Relaxed point defects in Ge2Si17 (R3)

Each is one defect in a periodic cell, named by the atoms that it adds and removes. Nearby atoms may have rearranged, and its site needn't be the most stable one. Unless it was free, the lattice is the bulk crystal's, which may come from another functional.

One interstitial Si atom (Ge16Si137, charge +2), relaxed in r2SCAN:
153
Lattice="8.4219 -4.8624 -12.618 0 9.7248 -12.618 8.4219 4.8624 12.618" pbc="T T T"
Si 8.435 4.865 -22.847
Ge 9.322 2.797 -19.69
Ge 6.198 5.117 -19.691
Ge 9.762 6.675 -19.692
Si 7.074 3.034 -18.892
Si 10.664 4.607 -18.889
Si 7.519 6.948 -18.892
Si 7.072 3.03 -16.548
Si 10.684 4.601 -16.546
Si 7.516 6.943 -16.547
Si 7.98 1.01 -15.755
Ge 8.422 4.857 -15.786
Si 11.972 6.401 -15.763
Si 5.312 7.173 -15.759
Si 7.981 1.024 -13.398
Si 11.522 2.562 -13.392
Si 4.88 3.318 -13.401
Si 8.42 4.848 -13.388
Si 11.977 6.388 -13.404
Si 5.316 7.16 -13.399
Si 8.861 8.695 -13.411
Si 6.205 5.11 -12.66
Si 9.749 6.645 -12.682
Si 8.858 -1.015 -12.601
Si 5.771 1.279 -12.609
Si 9.308 2.809 -12.635
Si 12.845 4.346 -12.602
Si 3.115 7.425 -12.594
Si 13.298 8.175 -12.626
Si 6.647 8.95 -12.635
Ge 6.125 5.03 -10.267
Ge 9.792 6.604 -10.279
Si 13.402 8.174 -10.274
Si 6.603 8.974 -10.272
Si 10.221 10.537 -10.252
Si 8.86 -1.035 -10.243
Si 12.403 0.518 -10.228
Si 5.758 1.251 -10.249
Ge 9.32 2.789 -10.237
Si 2.647 3.577 -10.224
Si 12.882 4.346 -10.245
Si 3.096 7.428 -10.237
Si 9.747 -3.074 -9.473
Si 7.463 6.871 -9.46
Si 0.883 7.683 -9.47
Si 11.195 8.467 -9.451
Si 14.649 9.992 -9.471
Si 7.937 10.824 -9.475
Si 6.65 -0.784 -9.449
Si 10.205 0.716 -9.421
Si 3.561 1.542 -9.443
Si 13.734 2.299 -9.441
Si 7.076 3.002 -9.426
Si 10.699 4.559 -9.411
Si 3.913 5.38 -9.413
Si 14.21 6.121 -9.446
Si 4.404 9.222 -9.438
Si 8.883 8.702 -8.657
Si 6.64 -0.76 -7.092
Si 10.196 0.775 -7.068
Si 3.539 1.532 -7.086
Si 13.748 2.303 -7.085
Si 7.062 3.025 -7.083
Si 10.686 4.586 -7.072
Si 3.988 5.359 -7.063
Si 14.194 6.127 -7.088
Si 7.493 6.915 -7.05
Si 4.433 9.223 -7.083
Si 7.963 10.795 -7.051
Si 11.116 8.443 -7.03
Si 11.104 -1.242 -6.266
Si 4.435 -0.501 -6.291
Si 7.976 1.007 -6.289
Si 11.543 2.54 -6.282
Si 4.865 3.31 -6.288
Si 15.074 4.082 -6.294
Ge 8.432 4.831 -6.299
Si 1.784 5.585 -6.264
Si 11.987 6.372 -6.286
Si 5.278 7.176 -6.283
Si 12.384 10.268 -6.256
Si 5.736 11.014 -6.286
Si 8.855 8.714 -6.187
Si 11.077 -1.275 -3.912
Si 4.442 -0.508 -3.932
Ge 14.61 0.26 -3.916
Si 7.977 1.03 -3.931
Ge 1.337 1.812 -3.916
Si 11.523 2.567 -3.925
Si 4.88 3.328 -3.929
Si 15.065 4.106 -3.935
Si 8.419 4.864 -3.901
Si 1.779 5.633 -3.911
Si 11.969 6.391 -3.928
Si 5.32 7.163 -3.926
Si 12.419 10.226 -3.901
Si 5.762 10.995 -3.927
Ge 9.319 12.53 -3.908
Si 8.865 8.694 -3.813
Si 8.858 -1.015 -3.153
Si 9.308 2.812 -3.171
Si 6.202 5.116 -3.172
Si 2.255 -0.252 -3.117
Si 12.365 0.519 -3.116
Si 5.764 1.28 -3.147
Si 15.937 2.084 -3.119
Si 2.687 3.616 -3.112
Si 12.856 4.348 -3.14
Si 9.761 6.628 -3.146
Si 3.11 7.416 -3.134
Si 13.293 8.171 -3.141
Si 6.624 8.951 -3.123
Si 10.224 10.467 -3.093
Si 7.07 12.764 -3.125
Si 2.259 -0.255 -0.772
Si 12.424 0.508 -0.762
Si 5.753 1.273 -0.786
Si 15.94 2.087 -0.775
Ge 9.32 2.809 -0.768
Si 2.65 3.583 -0.759
Si 12.873 4.355 -0.78
Ge 6.18 5.128 -0.773
Si 6.637 8.967 -0.766
Si 7.083 12.76 -0.781
Ge 9.766 6.668 -0.747
Si 10.204 10.504 -0.742
Si 10.209 0.721 0.009
Si 3.552 1.54 0.015
Si 13.734 2.308 0.015
Si 7.067 3.043 0.007
Si 10.686 4.6 0.038
Si 3.939 5.377 0.037
Si 7.516 6.941 0.034
Si 11.114 8.481 0.042
Si 7.978 10.737 0.018
Si 7.026 3.135 2.345
Si 3.539 1.539 2.371
Si 13.754 2.298 2.37
Si 10.682 4.616 2.38
Si 7.514 6.96 2.378
Si 8.001 10.751 2.375
Si 11.555 2.581 3.185
Si 4.84 3.33 3.177
Ge 8.429 4.886 3.161
Si 8.864 8.711 3.178
Si 11.528 2.577 5.541
Si 4.878 3.343 5.534
Si 8.866 8.693 5.535
Si 8.417 4.875 5.555
Si 9.323 2.843 6.311
Si 6.205 5.12 6.303
Si 9.75 6.652 6.303
Ge 8.421 4.864 12.612
